Relaxed surfaces of C4Na5S2 (Cmcm)

Miller indices refer to the conventional cell with roughly a = 4.4 Å, b = 35.6 Å, c = 4.9 Å. A slab's termination, or an adsorbate's site, needn't be the most stable one. Unless it was free, the lattice is the bulk crystal's, which may come from another functional.

A (010) slab (8 C, 10 Na and 4 S atoms), relaxed in r2SCAN with the first 6 atoms held:
22
Lattice="4.3617 0 0 0 4.9438 0 0 0 30.373" pbc="T T F"
S 0 3.708 12.394
Na 0 1.236 13.966
Na 2.181 3.708 14.089
S 2.181 1.236 15.662
Na 0 1.236 17.323
Na 2.181 3.708 17.262
Na 0 1.236 7.394
Na 2.181 3.708 7.548
S 2.181 1.236 9.122
Na 2.181 3.708 10.703
Na 0 1.236 10.8
S 0 3.708 18.998
Na 0 1.236 20.449
Na 2.181 3.708 20.63
C 0.722 1.236 22.981
C 3.639 1.236 22.981
C 1.455 2.473 22.969
C 2.907 2.473 22.969
C 0.725 3.708 22.984
C 3.637 3.708 22.984
C 1.455 4.943 22.969
C 2.907 4.943 22.969

A (010) slab (16 C, 20 Na and 8 S atoms), relaxed in r2SCAN with the first 18 atoms held:
44
Lattice="4.9438 0 0 0 8.7233 0 0 0 32.6692" pbc="T T F"
S 3.708 0 12.394
S 3.708 4.362 12.394
Na 1.236 0 13.966
Na 1.236 4.362 13.966
Na 3.708 2.181 14.089
Na 3.708 6.542 14.089
S 1.236 2.181 15.662
S 1.236 6.542 15.662
Na 1.236 0 17.323
Na 3.708 2.181 17.262
Na 1.236 4.362 17.323
Na 3.708 6.542 17.262
S 3.708 0 18.983
S 3.708 4.362 18.983
Na 1.236 0 20.449
Na 1.236 4.362 20.449
Na 3.708 2.181 20.645
Na 3.708 6.542 20.645
Na 1.236 8.722 7.453
Na 3.708 2.38 7.704
Na 3.708 6.339 7.705
S 1.236 2.168 9.091
S 1.236 6.554 9.092
Na 3.708 2.164 10.747
Na 1.236 4.361 10.675
Na 3.708 6.559 10.747
Na 1.236 0 10.775
C 1.236 0.718 22.978
C 3.708 0.72 22.983
C 2.475 1.449 22.958
C 4.941 1.449 22.958
C 2.475 2.913 22.958
C 4.941 2.913 22.958
C 1.236 3.644 22.978
C 3.708 3.642 22.983
C 1.236 5.091 22.98
C 3.708 5.09 22.983
C 2.473 5.818 22.967
C 4.943 5.818 22.967
C 2.473 7.268 22.967
C 4.943 7.268 22.967
C 1.236 7.995 22.98
C 3.708 7.995 22.983
Na 1.236 2.181 25.292
